Relaxed structures from a DFT study of these cases:
- Ge in place of one Rh atom 0.2 Å below the Al/Rh-terminated RhAl(110) surface
- Ge in place of one Rh atom 2.3 Å below the Al/Rh-terminated RhAl(110) surface
- Ge in place of one Rh atom 4.3 Å below the Al/Rh-terminated RhAl(110) surface

They can include metastable forms, forms that only their symmetry keeps from distorting, and reference structures, such as a clean host or a free molecule. Many lattices were held, and may come from another functional. Learned potentials proposed many of the starting structures, and made any amorphous part.

A slab (36 Al, 1 Ge and 35 Rh atoms), relaxed in rev-vdW-DF2 with the first 24 atoms held:
72
Lattice="8.9631 0 0 -2.9877 8.4505 0 0 0 24.1" pbc="T T F"
Rh 4.482 0 5.5
Al 1.992 0.704 5.5
Rh -0.498 1.408 5.5
Al 5.975 2.113 5.5
Rh 3.486 2.817 5.5
Al 0.996 3.521 5.5
Rh -1.494 4.225 5.5
Al 4.979 4.929 5.5
Rh 2.49 5.634 5.5
Al 0 6.338 5.5
Rh -2.49 7.042 5.5
Al 3.984 7.746 5.5
Al 0 0 7.613
Rh 6.473 0.704 7.613
Al 3.984 1.408 7.613
Rh 1.494 2.113 7.613
Al -0.996 2.817 7.613
Rh 5.477 3.521 7.613
Al 2.988 4.225 7.613
Rh 0.498 4.929 7.613
Al -1.992 5.634 7.613
Rh 4.482 6.338 7.613
Al 1.992 7.042 7.613
Rh -0.498 7.746 7.613
Rh 4.484 0.002 9.725
Al 1.992 0.704 9.703
Rh 8.463 1.407 9.725
Al 5.976 2.114 9.712
Rh 3.489 2.817 9.723
Al 0.997 3.517 9.71
Rh 7.468 4.226 9.727
Al 4.98 4.929 9.713
Rh 2.491 5.633 9.727
Al -0.001 6.343 9.71
Rh 6.47 7.042 9.723
Al 3.983 7.745 9.712
Al 0.003 0 11.844
Rh 6.474 0.704 11.83
Al 3.981 1.408 11.844
Rh 1.5 2.101 11.815
Al -0.994 2.822 11.84
Rh 5.482 3.525 11.839
Al 2.985 4.226 11.841
Rh 0.498 4.93 11.809
Al -1.989 5.633 11.841
Rh 4.478 6.335 11.839
Al 1.991 7.037 11.841
Rh -0.504 7.759 11.815
Rh -0.485 1.422 13.91
Rh 3.477 2.822 13.913
Al 1.004 3.506 13.899
Al -0.007 6.353 13.899
Rh -2.48 7.038 13.913
Rh 1.482 8.438 13.911
Al 5.972 2.107 13.961
Rh -1.434 4.247 13.951
Al 4.98 4.93 13.977
Rh 2.431 5.613 13.951
Al 3.988 7.753 13.961
Al 1.992 0.705 14.054
Rh 6.474 0.705 15.961
Rh 1.445 2.293 15.98
Rh 5.51 3.495 15.96
Rh 4.451 6.365 15.96
Rh -0.447 7.567 15.98
Al 0.032 0.021 16.149
Al 3.954 1.389 16.149
Al 7.885 2.719 16.173
Al 3.15 4.217 16.167
Al 6.81 5.643 16.167
Al 2.077 7.142 16.174
Ge 0.499 4.93 16.358

A slab (36 Al, 1 Ge and 35 Rh atoms), relaxed in rev-vdW-DF2 with the first 24 atoms held:
72
Lattice="8.9631 0 0 -2.9877 8.4505 0 0 0 24.1" pbc="T T F"
Rh 4.482 0 5.5
Al 1.992 0.704 5.5
Rh -0.498 1.408 5.5
Al 5.975 2.113 5.5
Rh 3.486 2.817 5.5
Al 0.996 3.521 5.5
Rh -1.494 4.225 5.5
Al 4.979 4.929 5.5
Rh 2.49 5.634 5.5
Al 0 6.338 5.5
Rh -2.49 7.042 5.5
Al 3.984 7.746 5.5
Al 0 0 7.613
Rh 6.473 0.704 7.613
Al 3.984 1.408 7.613
Rh 1.494 2.113 7.613
Al -0.996 2.817 7.613
Rh 5.477 3.521 7.613
Al 2.988 4.225 7.613
Rh 0.498 4.929 7.613
Al -1.992 5.634 7.613
Rh 4.482 6.338 7.613
Al 1.992 7.042 7.613
Rh -0.498 7.746 7.613
Rh 4.482 0.003 9.724
Al 1.999 0.707 9.715
Rh -0.498 1.408 9.727
Al 5.969 2.11 9.715
Rh 3.486 2.815 9.723
Al 0.994 3.522 9.711
Rh 7.452 4.219 9.71
Al 4.977 4.931 9.71
Rh 2.49 5.634 9.734
Al 0.002 6.337 9.71
Rh -2.472 7.049 9.711
Al 3.985 7.745 9.711
Al 0.011 0.005 11.831
Rh 6.466 0.695 11.83
Rh 1.501 2.122 11.83
Al 7.957 2.812 11.831
Rh 5.466 3.524 11.831
Al 2.982 4.243 11.85
Rh 0.494 4.926 11.814
Al -1.991 5.634 11.825
Rh 4.486 6.341 11.815
Rh -0.486 7.744 11.831
Al 3.984 1.41 11.874
Al 1.997 7.025 11.853
Rh -0.498 1.407 13.901
Rh 3.469 2.864 13.916
Rh -1.47 4.22 13.895
Rh 6.452 7.047 13.895
Rh 1.509 8.41 13.915
Al 2.006 0.71 13.983
Al 5.962 2.108 13.983
Al 0.959 3.465 13.969
Al 5.057 4.915 13.968
Al -0.072 6.353 13.967
Al 4.019 7.798 13.969
Ge 2.494 5.626 14.32
Rh 6.468 0.689 15.982
Rh 1.499 2.126 15.983
Rh 5.474 3.531 15.976
Rh 0.582 4.956 15.967
Rh 4.399 6.309 15.967
Rh -0.493 7.736 15.974
Al -1.991 5.633 16.139
Al 3.984 1.408 16.19
Al 7.963 2.821 16.155
Al -2.983 8.445 16.154
Al 1.948 7.162 16.55
Al 3.033 4.102 16.558

A slab (36 Al, 1 Ge and 35 Rh atoms), relaxed in rev-vdW-DF2 with the first 24 atoms held:
72
Lattice="8.9631 0 0 -2.9877 8.4505 0 0 0 24.1" pbc="T T F"
Rh 4.482 0 5.5
Al 1.992 0.704 5.5
Rh -0.498 1.408 5.5
Al 5.975 2.113 5.5
Rh 3.486 2.817 5.5
Al 0.996 3.521 5.5
Rh -1.494 4.225 5.5
Al 4.979 4.929 5.5
Rh 2.49 5.634 5.5
Al 0 6.338 5.5
Rh -2.49 7.042 5.5
Al 3.984 7.746 5.5
Al 0 0 7.613
Rh 6.473 0.704 7.613
Al 3.984 1.408 7.613
Rh 1.494 2.113 7.613
Al -0.996 2.817 7.613
Rh 5.477 3.521 7.613
Al 2.988 4.225 7.613
Rh 0.498 4.929 7.613
Al -1.992 5.634 7.613
Rh 4.482 6.338 7.613
Al 1.992 7.042 7.613
Rh -0.498 7.746 7.613
Al 1.999 0.709 9.718
Rh 8.464 1.409 9.729
Al 5.967 2.11 9.717
Rh 3.483 2.821 9.728
Al 0.997 3.52 9.706
Rh 7.452 4.217 9.709
Al 4.978 4.929 9.708
Rh 2.494 5.636 9.729
Al 0.001 6.338 9.705
Rh -2.475 7.049 9.712
Al 3.986 7.747 9.71
Rh 1.498 8.445 9.727
Al 0.015 0.006 11.837
Rh 6.467 0.693 11.836
Al 3.982 1.401 11.837
Rh 1.5 2.129 11.83
Al 7.957 2.819 11.83
Rh 5.458 3.524 11.832
Rh 0.495 4.926 11.797
Al -1.99 5.63 11.825
Rh 4.498 6.345 11.814
Rh -0.486 7.74 11.824
Al 2.97 4.281 11.892
Al 2.009 6.992 11.888
Rh -0.476 1.425 13.899
Rh 3.459 2.82 13.894
Rh -1.491 4.231 13.889
Al 0.074 6.291 13.937
Rh -2.455 7.043 13.908
Al 3.948 7.679 13.93
Rh 1.466 8.42 13.905
Al 1.992 0.701 13.963
Al 5.985 2.114 13.955
Al 1.015 3.606 13.953
Al 4.919 4.958 13.95
Rh 6.453 0.643 15.922
Rh 5.465 3.546 15.93
Rh 1.504 2.144 16.01
Rh 0.491 4.96 15.99
Rh 4.456 6.357 15.956
Rh -0.468 7.737 16.029
Al 5.918 8.445 16.014
Al 4.057 1.463 16.055
Al 7.925 2.798 16.137
Al 2.987 4.262 16.103
Al 6.949 5.626 16.106
Ge 2.017 6.998 16.28
Al 1.966 0.728 17.884

A slab (36 Al, 1 Ge and 35 Rh atoms), relaxed in rev-vdW-DF2 with the first 24 atoms held:
72
Lattice="8.9631 0 0 -2.9877 8.4505 0 0 0 24.1" pbc="T T F"
Rh 4.482 0 5.5
Al 1.992 0.704 5.5
Rh -0.498 1.408 5.5
Al 5.975 2.113 5.5
Rh 3.486 2.817 5.5
Al 0.996 3.521 5.5
Rh -1.494 4.225 5.5
Al 4.979 4.929 5.5
Rh 2.49 5.634 5.5
Al 0 6.338 5.5
Rh -2.49 7.042 5.5
Al 3.984 7.746 5.5
Al 0 0 7.613
Rh 6.473 0.704 7.613
Al 3.984 1.408 7.613
Rh 1.494 2.113 7.613
Al -0.996 2.817 7.613
Rh 5.477 3.521 7.613
Al 2.988 4.225 7.613
Rh 0.498 4.929 7.613
Al -1.992 5.634 7.613
Rh 4.482 6.338 7.613
Al 1.992 7.042 7.613
Rh -0.498 7.746 7.613
Al 1.992 0.705 9.739
Rh -0.49 1.414 9.737
Al 5.969 2.109 9.714
Rh 3.479 2.816 9.738
Al 1 3.514 9.685
Rh 7.458 4.22 9.721
Al 4.98 4.93 9.711
Rh 2.501 5.639 9.721
Al -0.004 6.344 9.687
Rh -2.482 7.043 9.738
Al 3.99 7.749 9.714
Rh 1.486 8.445 9.737
Rh 6.473 0.704 11.841
Al 7.927 2.759 11.847
Rh 5.498 3.512 11.841
Al 3.071 4.211 11.847
Al 6.891 5.648 11.847
Rh 4.462 6.347 11.841
Al 2.031 7.098 11.848
Al 0.012 0.005 11.862
Al 3.972 1.404 11.862
Rh 1.48 2.157 11.851
Rh -0.485 7.706 11.85
Ge 0.499 4.926 11.979
Rh -0.491 1.412 13.925
Rh 3.479 2.817 13.923
Rh -1.46 4.238 13.893
Rh 2.457 5.62 13.893
Rh -2.482 7.042 13.923
Rh 1.488 8.447 13.925
Al 1.992 0.704 14.029
Al 5.977 2.118 14.007
Al 4.98 4.929 14.006
Al 3.983 7.74 14.006
Al 1.019 3.451 14.134
Al -0.022 6.407 14.132
Rh 6.474 0.704 15.987
Rh 5.476 3.525 15.993
Rh 0.498 4.93 16.034
Rh 4.485 6.334 15.993
Rh 1.509 2.085 16.068
Rh -0.511 7.773 16.067
Al 3.998 1.412 16.208
Al 7.962 2.818 16.219
Al 2.988 4.229 16.216
Al -1.991 5.63 16.216
Al 1.998 7.041 16.219
Al 5.963 8.446 16.207
